Relaxed structures from a DFT study of the fcc Cu(111) / about 10 Å of melt-quenched W2N / fcc Cu(111) junction

They can include metastable forms and reference structures, such as a clean host or a free molecule. Learned potentials proposed many of the starting structures, and made any amorphous part.

The stack (Cu140N20W40), relaxed in r2SCAN under constraints:
200
Lattice="8.7588 0 0 2.1897 8.8496 0 0 0 42" pbc="T T F"
Cu 2.92 0 6.5
Cu 7.299 0 6.5
Cu 0.73 1.264 6.5
Cu 5.109 1.264 6.5
Cu 2.92 2.528 6.5
Cu 7.299 2.528 6.5
Cu 5.109 3.793 6.5
Cu 9.489 3.793 6.5
Cu 2.92 5.057 6.5
Cu 7.299 5.057 6.5
Cu 5.109 6.321 6.5
Cu 9.489 6.321 6.5
Cu 2.92 7.585 6.5
Cu 7.299 7.585 6.5
Cu 1.46 0 8.564
Cu 5.839 0 8.564
Cu 3.65 1.264 8.564
Cu 8.029 1.264 8.564
Cu 1.46 2.528 8.564
Cu 5.839 2.528 8.564
Cu 3.65 3.793 8.564
Cu 8.029 3.793 8.564
Cu 1.46 5.057 8.564
Cu 5.839 5.057 8.564
Cu 3.65 6.321 8.564
Cu 8.029 6.321 8.564
Cu 5.839 7.585 8.564
Cu 10.219 7.585 8.564
Cu 0.014 0.007 10.619
Cu 4.398 0 10.612
Cu 2.187 1.266 10.605
Cu 6.59 1.267 10.603
Cu 4.372 2.538 10.596
Cu 8.762 2.549 10.649
Cu 2.181 3.814 10.633
Cu 6.556 3.776 10.616
Cu 4.372 5.071 10.637
Cu 2.182 6.33 10.621
Cu 6.563 6.316 10.637
Cu 4.371 7.593 10.623
Cu 8.761 7.575 10.624
Cu 8.756 5.058 10.652
Cu 2.969 0.008 12.648
Cu 5.142 1.318 12.614
Cu 2.891 2.525 12.634
Cu 9.504 8.834 12.644
Cu 0.742 1.276 12.689
Cu 7.314 2.517 12.728
Cu 5.074 3.809 12.676
Cu 7.258 4.987 12.674
Cu 2.888 5.107 12.72
Cu 9.482 6.282 12.73
Cu 5.079 6.372 12.71
Cu 2.89 7.569 12.706
Cu 7.303 7.565 12.699
Cu 9.525 3.794 12.789
Cu 5.842 0.134 14.627
Cu 3.534 3.783 14.637
Cu 3.722 8.788 14.619
Cu 3.738 1.354 14.654
Cu 5.701 5.158 14.733
Cu 7.97 6.133 14.669
Cu 8.054 1.188 14.752
Cu 5.882 2.667 14.795
Cu 8.172 3.698 14.843
Cu 10.131 7.528 14.765
Cu 5.897 7.637 14.88
Cu 1.505 2.405 14.971
Cu 3.563 6.313 14.986
Cu 1.479 4.966 15.15
W 7.966 7.593 16.738
N 5.935 3.21 16.807
N 9.934 7.477 16.803
W 2.896 0.518 16.895
W 7.096 4.83 16.944
W 2.664 8.794 16.931
W 4.205 4.143 17.003
W 5.253 1.281 17.183
W 7.672 2.168 17.171
W 4.821 6.697 17.29
N 1.229 1.859 17.502
W 9.506 3.915 17.521
W 2.21 6.168 17.905
N 6.778 6.493 17.945
N 2.907 4.036 18.537
W 9.538 8.451 18.747
W 3.034 1.88 19.091
W 6.61 8.185 19.064
W 8.393 6.049 19.286
W 9.028 1.764 19.405
W 3.895 8.107 19.466
W 5.806 1.784 19.73
N 5.529 3.863 19.807
W 4.159 5.291 19.782
W 7.534 3.864 20.096
W 1.622 4.238 20.134
N 7.387 0.684 20.481
N 6.873 6.713 20.52
N 1.893 0.967 20.61
W 1.82 6.994 20.909
N 9.033 2.927 21.09
N 3.976 6.781 21.182
W 8.186 8.192 21.331
W 3.841 0.737 21.478
W 5.265 3.623 21.847
N 7.042 4.561 22.086
W 7.847 1.405 22.321
W 2.93 5.072 22.275
W 5.837 6.467 22.291
W 1.752 2.381 22.383
W 8.69 5.661 22.429
W 3.703 8.461 22.453
N 3.912 2.391 22.766
W 5.454 1.252 23.611
N 8.888 2.547 23.697
W 9.434 8.055 23.726
N 4.436 7.086 23.803
N 2.115 0.98 23.998
W 7.058 3.51 24.002
N 3.056 4.713 24.278
N 9.526 6.094 24.255
W 1.105 4.125 24.544
W 5.056 5.191 24.561
W 5.68 8.406 24.715
N 7.696 8.35 24.723
W 3.287 2.506 24.796
W 2.723 6.742 24.818
W 0.34 0.866 24.853
N 5.318 3.018 24.906
W 7.533 6.206 24.92
Cu 8.198 3.839 26.65
Cu 8.152 8.756 26.72
Cu 1.567 2.527 26.833
Cu 5.936 2.519 26.756
Cu 10.392 7.692 26.943
Cu 3.842 8.723 26.875
Cu 3.718 1.168 26.96
Cu 6.097 5.039 27.018
Cu 1.681 5.114 27.004
Cu 3.899 6.235 27.047
Cu 8.098 1.347 27.074
Cu 3.777 3.762 27.087
Cu 6.044 7.459 27.068
Cu 8.324 6.281 27.264
Cu 5.283 1.248 28.908
Cu 0.892 1.233 29.001
Cu 3.051 2.479 29.039
Cu 7.415 2.57 28.999
Cu 5.277 3.77 29.038
Cu 9.626 3.771 28.973
Cu 3.104 7.566 29.05
Cu 9.616 8.833 29.023
Cu 3.094 5.029 29.115
Cu 7.474 5.02 29.118
Cu 5.288 6.276 29.125
Cu 7.475 7.596 29.101
Cu 5.266 8.804 29.056
Cu 9.732 6.317 29.156
Cu 4.553 0.011 31.106
Cu 2.348 1.246 31.11
Cu 6.733 1.258 31.083
Cu 4.548 2.503 31.085
Cu 8.917 2.508 31.075
Cu 2.348 3.763 31.11
Cu 6.734 3.773 31.136
Cu 4.557 5.022 31.146
Cu 8.941 5.034 31.133
Cu 6.754 6.314 31.143
Cu 4.553 7.573 31.137
Cu 8.934 7.582 31.142
Cu 2.351 8.836 31.094
Cu 2.387 6.31 31.161
Cu 3.823 1.245 33.178
Cu 8.203 1.245 33.178
Cu 1.633 2.509 33.178
Cu 6.013 2.509 33.178
Cu 3.823 3.773 33.178
Cu 8.203 3.773 33.178
Cu 1.633 5.038 33.178
Cu 6.013 5.038 33.178
Cu 3.823 6.302 33.178
Cu 8.203 6.302 33.178
Cu 6.013 7.566 33.178
Cu 10.392 7.566 33.178
Cu 3.823 8.83 33.178
Cu 8.203 8.83 33.178
Cu 0.904 1.245 35.242
Cu 5.283 1.245 35.242
Cu 3.093 2.509 35.242
Cu 7.473 2.509 35.242
Cu 5.283 3.773 35.242
Cu 9.662 3.773 35.242
Cu 3.093 5.038 35.242
Cu 7.473 5.038 35.242
Cu 5.283 6.302 35.242
Cu 9.662 6.302 35.242
Cu 3.093 7.566 35.242
Cu 7.473 7.566 35.242
Cu 5.283 8.83 35.242
Cu 9.662 8.83 35.242

The stack (Cu140N20W40), relaxed in r2SCAN under constraints:
200
Lattice="8.7588 0 0 2.1897 8.8496 0 0 0 42" pbc="T T F"
Cu 2.92 0 6.5
Cu 7.299 0 6.5
Cu 0.73 1.264 6.5
Cu 5.109 1.264 6.5
Cu 2.92 2.528 6.5
Cu 7.299 2.528 6.5
Cu 5.109 3.793 6.5
Cu 9.489 3.793 6.5
Cu 2.92 5.057 6.5
Cu 7.299 5.057 6.5
Cu 5.109 6.321 6.5
Cu 9.489 6.321 6.5
Cu 2.92 7.585 6.5
Cu 7.299 7.585 6.5
Cu 1.46 0 8.564
Cu 5.839 0 8.564
Cu 3.65 1.264 8.564
Cu 8.029 1.264 8.564
Cu 1.46 2.528 8.564
Cu 5.839 2.528 8.564
Cu 3.65 3.793 8.564
Cu 8.029 3.793 8.564
Cu 1.46 5.057 8.564
Cu 5.839 5.057 8.564
Cu 3.65 6.321 8.564
Cu 8.029 6.321 8.564
Cu 5.839 7.585 8.564
Cu 10.219 7.585 8.564
Cu 0.026 0.013 10.582
Cu 2.191 1.274 10.603
Cu 6.587 1.29 10.635
Cu 4.375 2.538 10.599
Cu 2.161 3.806 10.635
Cu 4.362 5.051 10.628
Cu 2.159 6.325 10.597
Cu 4.391 7.563 10.605
Cu 8.754 7.593 10.631
Cu 6.583 8.843 10.596
Cu 8.749 2.562 10.656
Cu 6.586 3.795 10.651
Cu 8.744 5.061 10.662
Cu 6.555 6.302 10.65
Cu 7.395 0.02 12.617
Cu 0.712 1.331 12.646
Cu 5.1 1.27 12.629
Cu 2.913 7.54 12.602
Cu 5.116 8.833 12.603
Cu 2.903 2.543 12.651
Cu 5.138 3.783 12.651
Cu 2.856 5.113 12.66
Cu 9.447 6.316 12.729
Cu 7.271 7.542 12.678
Cu 9.472 3.823 12.841
Cu 7.302 5.038 12.784
Cu 5.061 6.279 12.764
Cu 7.309 2.526 12.871
Cu 3.639 3.942 14.541
Cu 3.556 8.834 14.463
Cu 8.174 8.846 14.495
Cu 3.57 1.242 14.686
Cu 10.256 7.549 14.698
Cu 1.458 2.489 14.846
Cu 5.702 2.505 14.819
Cu 5.88 5.026 14.814
Cu 5.812 7.592 14.754
Cu 8.041 6.343 14.901
Cu 1.49 5.107 14.989
Cu 7.95 1.291 15.141
Cu 8.046 3.796 15.123
Cu 3.695 6.404 15.153
W 4.925 0.157 16.687
W 2.273 0.033 16.804
W 3.399 2.899 16.756
N 0.345 0.507 17.035
W 6.303 3.499 17.084
N 7.762 7.115 17.092
W 5.771 6.317 17.288
W 9.794 7.998 17.263
N 1.755 4.026 17.384
W 9.082 2.511 17.475
N 4.593 4.574 17.556
W 8.614 5.297 17.569
W 2.851 5.706 17.631
N 4.935 1.913 17.672
N 2.559 7.275 18.721
W 6.531 1.36 18.808
W 3.459 1.094 18.896
N 8.796 3.876 19.094
W 7.487 7.749 19.078
W 0.507 0.4 19.162
N 6.201 3.467 19.332
W 2.091 3.399 19.428
W 4.714 7.403 19.426
W 4.43 4.579 19.636
W 7.263 5.074 19.929
W 9.766 6.778 19.885
N 3.887 2.552 20.41
W 8.555 2.484 20.535
N 6.327 7.108 20.674
N 3.907 6.137 20.926
W 7.078 0.117 21.134
N 8.849 5.543 21.201
W 5.945 2.74 21.328
W 4.121 0.429 21.371
N 0.317 0.773 21.512
N 1.538 3.267 21.488
W 2.173 5.247 21.834
W 3.214 7.761 22.013
W 5.473 5.653 22.183
W 7.776 7.078 22.158
W 3.642 3.2 22.394
W 8.294 4.197 22.619
W 1.863 1.324 22.805
W 7.772 1.488 23.235
N 9.348 2.79 23.82
W 9.827 7.323 23.783
W 5.721 7.999 23.925
W 5.754 3.598 24.069
W 3.635 5.976 24.204
N 7.724 7.692 24.157
N 5.621 5.766 24.309
N 2.385 0.687 24.59
N 3.609 3.916 24.704
W 1.506 4.474 24.652
W 7.591 5.605 24.662
W 6 0.716 24.924
W 2.975 8.459 24.912
W 3.739 1.981 25.045
W 7.955 2.897 25.343
N 9.397 6.104 25.405
Cu 9.696 7.855 26.714
Cu 5.501 2.792 26.92
Cu 3.22 4.083 26.919
Cu 3.193 6.651 26.989
Cu 5.293 7.971 26.99
Cu 5.356 5.423 27.053
Cu 0.996 2.847 27.187
Cu 9.733 5.334 27.187
Cu 7.444 6.724 27.239
Cu 0.943 0.326 27.328
Cu 5.254 0.316 27.291
Cu 7.523 1.389 27.26
Cu 7.478 4.258 27.34
Cu 3.149 1.617 27.432
Cu 4.615 4.079 29.075
Cu 2.44 5.349 29.142
Cu 4.579 6.638 29.145
Cu 6.8 2.818 29.238
Cu 8.968 6.624 29.192
Cu 2.362 7.843 29.192
Cu 6.779 0.246 29.282
Cu 2.403 0.291 29.318
Cu 4.641 1.596 29.334
Cu 8.986 1.589 29.301
Cu 2.413 2.882 29.319
Cu 8.986 4.119 29.277
Cu 6.74 5.408 29.303
Cu 6.741 7.907 29.283
Cu 3.864 5.362 31.244
Cu 3.865 0.318 31.344
Cu 8.253 0.294 31.304
Cu 1.68 1.584 31.337
Cu 6.081 1.57 31.332
Cu 3.88 2.863 31.321
Cu 8.246 2.852 31.328
Cu 1.673 4.123 31.322
Cu 6.038 4.096 31.288
Cu 8.229 5.374 31.312
Cu 1.67 6.617 31.281
Cu 6.025 6.64 31.324
Cu 3.848 7.875 31.296
Cu 8.237 7.875 31.321
Cu 0.942 0.308 33.371
Cu 5.322 0.308 33.371
Cu 3.132 1.572 33.371
Cu 7.511 1.572 33.371
Cu 0.942 2.836 33.371
Cu 5.322 2.836 33.371
Cu 3.132 4.1 33.371
Cu 7.511 4.1 33.371
Cu 5.322 5.365 33.371
Cu 9.701 5.365 33.371
Cu 3.132 6.629 33.371
Cu 7.511 6.629 33.371
Cu 5.322 7.893 33.371
Cu 9.701 7.893 33.371
Cu 2.402 0.308 35.436
Cu 6.781 0.308 35.436
Cu 4.592 1.572 35.436
Cu 8.971 1.572 35.436
Cu 2.402 2.836 35.436
Cu 6.781 2.836 35.436
Cu 4.592 4.1 35.436
Cu 8.971 4.1 35.436
Cu 2.402 5.365 35.436
Cu 6.781 5.365 35.436
Cu 4.592 6.629 35.436
Cu 8.971 6.629 35.436
Cu 2.402 7.893 35.436
Cu 6.781 7.893 35.436

The stack (Cu140N20W40), relaxed in r2SCAN under constraints:
200
Lattice="8.7588 0 0 2.1897 8.8496 0 0 0 42" pbc="T T F"
Cu 2.92 0 6.5
Cu 7.299 0 6.5
Cu 0.73 1.264 6.5
Cu 5.109 1.264 6.5
Cu 2.92 2.528 6.5
Cu 7.299 2.528 6.5
Cu 5.109 3.793 6.5
Cu 9.489 3.793 6.5
Cu 2.92 5.057 6.5
Cu 7.299 5.057 6.5
Cu 5.109 6.321 6.5
Cu 9.489 6.321 6.5
Cu 2.92 7.585 6.5
Cu 7.299 7.585 6.5
Cu 1.46 0 8.564
Cu 5.839 0 8.564
Cu 3.65 1.264 8.564
Cu 8.029 1.264 8.564
Cu 1.46 2.528 8.564
Cu 5.839 2.528 8.564
Cu 3.65 3.793 8.564
Cu 8.029 3.793 8.564
Cu 1.46 5.057 8.564
Cu 5.839 5.057 8.564
Cu 3.65 6.321 8.564
Cu 8.029 6.321 8.564
Cu 5.839 7.585 8.564
Cu 10.219 7.585 8.564
Cu 8.755 0.011 10.649
Cu 2.183 1.247 10.636
Cu 6.565 1.262 10.613
Cu 4.385 2.517 10.609
Cu 8.771 2.515 10.613
Cu 2.199 3.786 10.595
Cu 6.586 3.809 10.608
Cu 4.389 5.069 10.585
Cu 8.771 5.071 10.626
Cu 6.572 6.327 10.647
Cu 2.171 6.357 10.609
Cu 8.739 7.605 10.649
Cu 6.555 8.837 10.639
Cu 4.366 7.585 10.657
Cu 7.303 2.522 12.63
Cu 5.122 3.809 12.607
Cu 9.508 3.76 12.638
Cu 2.897 5.111 12.57
Cu 7.306 0.005 12.737
Cu 5.114 1.216 12.676
Cu 2.922 2.485 12.66
Cu 7.336 5.076 12.725
Cu 5.112 6.302 12.705
Cu 9.456 6.386 12.708
Cu 0.753 1.265 12.76
Cu 2.895 7.618 12.754
Cu 7.292 7.565 12.78
Cu 5.099 8.816 12.754
Cu 3.617 3.879 14.499
Cu 5.793 2.565 14.6
Cu 1.397 5.079 14.554
Cu 8.024 1.262 14.737
Cu 8.053 3.78 14.662
Cu 3.662 6.388 14.731
Cu 3.694 1.207 14.757
Cu 5.874 5.009 14.774
Cu 5.836 7.516 14.826
Cu 1.558 2.529 14.873
Cu 8.129 8.765 14.854
Cu 1.465 0.052 14.952
Cu 10.261 7.595 15.021
Cu 8.036 6.217 15.182
N 2.631 3.831 16.245
N 8.077 2.629 16.268
N 4.504 1.762 16.644
W 4.643 3.786 16.889
W 2.067 5.787 16.872
W 6.555 8.64 16.977
W 6.462 1.749 17.073
N 4.196 5.842 17.08
W 0.454 1.255 17.279
W 8.247 4.299 17.412
W 6.278 5.938 17.386
W 8.795 7.371 17.448
W 4.131 7.85 17.375
N 2.324 1.116 17.95
W 2.023 3.226 18.025
N 7.548 0.409 18.112
W 4.062 1.721 18.805
W 2.093 7.936 19.081
W 4.103 5.673 19.186
W 5.82 3.518 19.34
W 1.366 5.451 19.388
W 6.196 0.388 19.665
W 5.827 7.779 19.701
W 7.46 5.571 19.836
W 1.68 0.986 19.931
W 8.787 3.265 19.987
N 7.757 7.481 20.219
W 2.968 3.594 20.822
N 4.383 6.84 20.823
N 10.427 6.866 20.766
N 8.877 1.566 21.124
N 6.88 3.878 21.072
W 4.121 1.246 21.551
W 6.905 1.817 21.666
W 5.242 5.287 21.74
W 10.751 8.509 21.76
W 10.067 5.451 22.161
W 7.562 7.442 22.192
W 4.734 8.197 22.35
W 1.244 2.505 22.47
N 3.336 4.917 22.505
W 7.694 4.64 22.809
N 5.455 1.881 23.052
N 0.973 0.515 23.372
W 3.974 3.184 23.429
N 8.045 2.622 23.523
N 1.917 6.946 23.465
N 5.685 4.51 23.694
N 8.588 8.324 23.655
W 4.697 0.387 24.282
W 7.763 0.687 24.314
W 2.737 5.356 24.514
W 6.077 6.326 24.46
N 5.185 8.179 24.523
W 8.941 6.572 24.617
W 2.225 1.518 24.725
W 6.415 2.933 24.798
W 9.298 3.765 24.779
W 3.241 7.822 24.819
N 2.694 3.424 25.107
Cu 5.716 0.454 26.683
Cu 10.007 7.968 26.724
Cu 7.821 1.747 26.816
Cu 7.72 4.264 26.797
Cu 5.534 5.384 26.828
Cu 7.665 6.789 26.822
Cu 5.533 7.956 26.767
Cu 3.379 4.063 26.905
Cu 9.913 5.455 26.885
Cu 1.191 0.403 26.985
Cu 3.519 1.551 26.994
Cu 3.401 6.567 26.992
Cu 1.219 2.835 27.09
Cu 5.579 2.924 27.118
Cu 8.494 5.449 28.943
Cu 6.296 6.676 28.925
Cu 8.534 7.946 28.876
Cu 4.179 0.306 28.951
Cu 8.493 0.376 28.96
Cu 1.967 1.61 29.046
Cu 6.337 1.59 28.987
Cu 4.108 2.878 29.049
Cu 8.48 2.917 28.995
Cu 1.929 4.191 29.006
Cu 6.331 4.186 29.024
Cu 4.126 5.37 29
Cu 1.934 6.71 28.98
Cu 4.139 7.936 28.963
Cu 2.686 0.344 31.045
Cu 7.047 0.337 31.043
Cu 0.473 1.623 31.046
Cu 4.858 1.604 31.043
Cu 9.232 4.16 31.047
Cu 7.055 5.423 31.042
Cu 4.863 6.674 31.032
Cu 9.239 6.685 31.03
Cu 7.063 7.924 31.019
Cu 2.68 7.951 31.039
Cu 2.658 2.896 31.076
Cu 7.041 2.876 31.051
Cu 4.863 4.147 31.072
Cu 2.669 5.427 31.057
Cu 1.21 0.36 33.104
Cu 5.589 0.36 33.104
Cu 3.4 1.625 33.104
Cu 7.779 1.625 33.104
Cu 1.21 2.889 33.104
Cu 5.589 2.889 33.104
Cu 3.4 4.153 33.104
Cu 7.779 4.153 33.104
Cu 5.589 5.417 33.104
Cu 9.969 5.417 33.104
Cu 3.4 6.682 33.104
Cu 7.779 6.682 33.104
Cu 5.589 7.946 33.104
Cu 9.969 7.946 33.104
Cu 4.13 0.36 35.169
Cu 8.509 0.36 35.169
Cu 1.94 1.625 35.169
Cu 6.319 1.625 35.169
Cu 4.13 2.889 35.169
Cu 8.509 2.889 35.169
Cu 1.94 4.153 35.169
Cu 6.319 4.153 35.169
Cu 4.13 5.417 35.169
Cu 8.509 5.417 35.169
Cu 1.94 6.682 35.169
Cu 6.319 6.682 35.169
Cu 4.13 7.946 35.169
Cu 8.509 7.946 35.169

One of the parted halves (Cu56), relaxed in r2SCAN with the first 28 atoms held:
56
Lattice="8.7588 0 0 2.1897 8.8496 0 0 0 42" pbc="T T F"
Cu 2.92 0 6.5
Cu 7.299 0 6.5
Cu 0.73 1.264 6.5
Cu 5.109 1.264 6.5
Cu 2.92 2.528 6.5
Cu 7.299 2.528 6.5
Cu 5.109 3.793 6.5
Cu 9.489 3.793 6.5
Cu 2.92 5.057 6.5
Cu 7.299 5.057 6.5
Cu 5.109 6.321 6.5
Cu 9.489 6.321 6.5
Cu 2.92 7.585 6.5
Cu 7.299 7.585 6.5
Cu 1.46 0 8.564
Cu 5.839 0 8.564
Cu 3.65 1.264 8.564
Cu 8.029 1.264 8.564
Cu 1.46 2.528 8.564
Cu 5.839 2.528 8.564
Cu 3.65 3.793 8.564
Cu 8.029 3.793 8.564
Cu 1.46 5.057 8.564
Cu 5.839 5.057 8.564
Cu 3.65 6.321 8.564
Cu 8.029 6.321 8.564
Cu 5.839 7.585 8.564
Cu 10.219 7.585 8.564
Cu 4.377 0.003 10.618
Cu 8.753 0.002 10.62
Cu 2.184 1.265 10.619
Cu 6.566 1.268 10.619
Cu 4.372 2.532 10.617
Cu 8.755 2.531 10.622
Cu 2.182 3.797 10.621
Cu 6.564 3.794 10.621
Cu 4.372 5.06 10.619
Cu 8.753 5.059 10.622
Cu 2.184 6.325 10.622
Cu 6.564 6.323 10.62
Cu 4.375 7.588 10.619
Cu 8.755 7.587 10.62
Cu 2.915 0 12.658
Cu 0.725 1.264 12.661
Cu 5.105 1.265 12.656
Cu 2.914 2.529 12.658
Cu 7.293 2.527 12.663
Cu 5.102 3.794 12.658
Cu 9.483 3.792 12.667
Cu 2.912 5.058 12.661
Cu 7.292 5.055 12.663
Cu 5.103 6.322 12.661
Cu 9.482 6.32 12.664
Cu 2.914 7.585 12.661
Cu 7.293 7.585 12.66
Cu 9.484 8.848 12.661

One of the parted halves (Cu84N20W40), relaxed in r2SCAN with the first 28 atoms held:
144
Lattice="8.7588 0 0 2.1897 8.8496 0 0 0 42" pbc="T T F"
Cu 3.823 1.245 33.178
Cu 8.203 1.245 33.178
Cu 1.633 2.509 33.178
Cu 6.013 2.509 33.178
Cu 3.823 3.773 33.178
Cu 8.203 3.773 33.178
Cu 1.633 5.038 33.178
Cu 6.013 5.038 33.178
Cu 3.823 6.302 33.178
Cu 8.203 6.302 33.178
Cu 6.013 7.566 33.178
Cu 10.392 7.566 33.178
Cu 3.823 8.83 33.178
Cu 8.203 8.83 33.178
Cu 0.904 1.245 35.242
Cu 5.283 1.245 35.242
Cu 3.093 2.509 35.242
Cu 7.473 2.509 35.242
Cu 5.283 3.773 35.242
Cu 9.662 3.773 35.242
Cu 3.093 5.038 35.242
Cu 7.473 5.038 35.242
Cu 5.283 6.302 35.242
Cu 9.662 6.302 35.242
Cu 3.093 7.566 35.242
Cu 7.473 7.566 35.242
Cu 5.283 8.83 35.242
Cu 9.662 8.83 35.242
Cu 3.683 8.788 14.542
Cu 5.812 0.201 14.552
Cu 3.711 1.434 14.61
Cu 3.441 3.864 14.611
Cu 7.973 6.148 14.588
Cu 5.626 5.201 14.73
Cu 10.086 7.548 14.725
Cu 8.001 1.207 14.756
Cu 5.847 2.701 14.81
Cu 8.18 3.687 14.752
Cu 5.904 7.676 14.942
Cu 3.471 6.349 15.164
Cu 1.481 2.389 15.28
Cu 1.392 5.008 15.379
W 7.972 7.652 16.658
W 2.919 0.533 16.817
N 5.959 3.27 16.823
W 7.172 4.859 16.787
N 9.92 7.476 16.836
W 2.672 8.765 16.861
W 4.182 4.166 16.975
W 5.264 1.336 17.213
W 7.69 2.169 17.153
W 4.857 6.699 17.308
N 1.247 1.836 17.497
W 9.511 3.91 17.61
W 2.216 6.176 17.933
N 6.831 6.475 17.889
N 2.94 4.055 18.559
W 9.542 8.475 18.726
W 3.038 1.886 19.045
W 6.627 8.186 19.02
W 8.397 6.051 19.252
W 9.025 1.753 19.414
W 3.924 8.11 19.429
W 5.822 1.803 19.74
N 5.566 3.873 19.803
W 4.2 5.302 19.773
W 7.562 3.889 20.145
W 1.646 4.252 20.163
N 7.396 0.689 20.476
N 6.874 6.72 20.488
N 1.92 0.97 20.585
W 1.827 7.021 20.882
N 9.059 2.917 21.094
N 3.985 6.808 21.164
W 8.189 8.192 21.308
W 3.86 0.766 21.438
W 5.27 3.635 21.849
N 7.059 4.57 22.096
W 7.867 1.393 22.318
W 2.966 5.115 22.267
W 5.841 6.471 22.275
W 1.773 2.372 22.391
W 8.712 5.678 22.418
W 3.722 8.476 22.457
N 3.92 2.393 22.765
W 5.462 1.251 23.591
N 8.899 2.546 23.697
W 9.45 8.058 23.721
N 4.463 7.102 23.802
N 2.135 0.981 24.008
W 7.066 3.507 23.996
N 9.549 6.095 24.244
N 3.077 4.722 24.266
W 1.128 4.125 24.531
W 5.074 5.198 24.544
W 5.704 8.413 24.727
N 7.716 8.356 24.717
W 3.311 2.505 24.803
W 2.743 6.75 24.815
W 0.358 0.861 24.856
N 5.337 3.011 24.908
W 7.556 6.206 24.916
Cu 8.207 3.842 26.635
Cu 8.155 8.756 26.723
Cu 1.573 2.529 26.829
Cu 5.94 2.519 26.76
Cu 10.395 7.693 26.938
Cu 3.848 8.719 26.882
Cu 3.723 1.167 26.968
Cu 6.104 5.037 27.012
Cu 1.685 5.117 26.997
Cu 3.905 6.232 27.048
Cu 8.105 1.35 27.073
Cu 3.779 3.763 27.091
Cu 6.05 7.456 27.071
Cu 8.327 6.281 27.265
Cu 5.285 1.248 28.913
Cu 0.895 1.234 29.001
Cu 3.052 2.478 29.041
Cu 7.417 2.57 28.997
Cu 5.279 3.77 29.038
Cu 9.627 3.772 28.968
Cu 3.105 7.565 29.05
Cu 9.619 8.833 29.02
Cu 3.094 5.029 29.115
Cu 7.475 5.02 29.117
Cu 5.29 6.274 29.125
Cu 7.477 7.596 29.104
Cu 5.269 8.803 29.06
Cu 9.734 6.317 29.155
Cu 4.554 0.011 31.109
Cu 2.349 1.246 31.112
Cu 6.734 1.258 31.083
Cu 4.549 2.504 31.086
Cu 8.918 2.508 31.073
Cu 2.348 3.763 31.11
Cu 6.735 3.772 31.135
Cu 4.557 5.021 31.146
Cu 8.941 5.034 31.132
Cu 6.755 6.313 31.143
Cu 4.553 7.572 31.137
Cu 8.936 7.582 31.142
Cu 2.352 8.836 31.093
Cu 2.387 6.31 31.161

One of the parted halves (Cu70), relaxed in r2SCAN with the first 28 atoms held:
70
Lattice="8.7588 0 0 2.1897 8.8496 0 0 0 42" pbc="T T F"
Cu 2.92 0 6.5
Cu 7.299 0 6.5
Cu 0.73 1.264 6.5
Cu 5.109 1.264 6.5
Cu 2.92 2.528 6.5
Cu 7.299 2.528 6.5
Cu 5.109 3.793 6.5
Cu 9.489 3.793 6.5
Cu 2.92 5.057 6.5
Cu 7.299 5.057 6.5
Cu 5.109 6.321 6.5
Cu 9.489 6.321 6.5
Cu 2.92 7.585 6.5
Cu 7.299 7.585 6.5
Cu 1.46 0 8.564
Cu 5.839 0 8.564
Cu 3.65 1.264 8.564
Cu 8.029 1.264 8.564
Cu 1.46 2.528 8.564
Cu 5.839 2.528 8.564
Cu 3.65 3.793 8.564
Cu 8.029 3.793 8.564
Cu 1.46 5.057 8.564
Cu 5.839 5.057 8.564
Cu 3.65 6.321 8.564
Cu 8.029 6.321 8.564
Cu 5.839 7.585 8.564
Cu 10.219 7.585 8.564
Cu 4.379 0.002 10.624
Cu 8.758 0.002 10.624
Cu 2.189 1.266 10.624
Cu 6.569 1.266 10.623
Cu 4.379 2.53 10.623
Cu 8.759 2.53 10.623
Cu 2.189 3.795 10.623
Cu 6.569 3.795 10.623
Cu 4.379 5.059 10.623
Cu 8.759 5.059 10.624
Cu 2.189 6.324 10.624
Cu 6.569 6.323 10.624
Cu 4.379 7.587 10.624
Cu 8.758 7.588 10.624
Cu 2.918 0.004 12.684
Cu 7.298 0.005 12.684
Cu 0.729 1.269 12.684
Cu 5.108 1.268 12.683
Cu 2.919 2.532 12.683
Cu 7.298 2.533 12.683
Cu 5.109 3.797 12.682
Cu 9.488 3.797 12.683
Cu 2.918 5.062 12.682
Cu 7.299 5.062 12.684
Cu 5.108 6.325 12.683
Cu 9.488 6.326 12.685
Cu 2.918 7.59 12.684
Cu 7.298 7.59 12.685
Cu 1.462 0.011 14.727
Cu 5.842 0.01 14.727
Cu 3.652 1.275 14.726
Cu 8.031 1.275 14.726
Cu 1.463 2.539 14.726
Cu 5.841 2.539 14.725
Cu 3.652 3.804 14.724
Cu 8.031 3.803 14.726
Cu 1.462 5.068 14.725
Cu 5.841 5.067 14.726
Cu 3.652 6.332 14.725
Cu 8.031 6.331 14.728
Cu 5.841 7.595 14.727
Cu 10.221 7.596 14.728
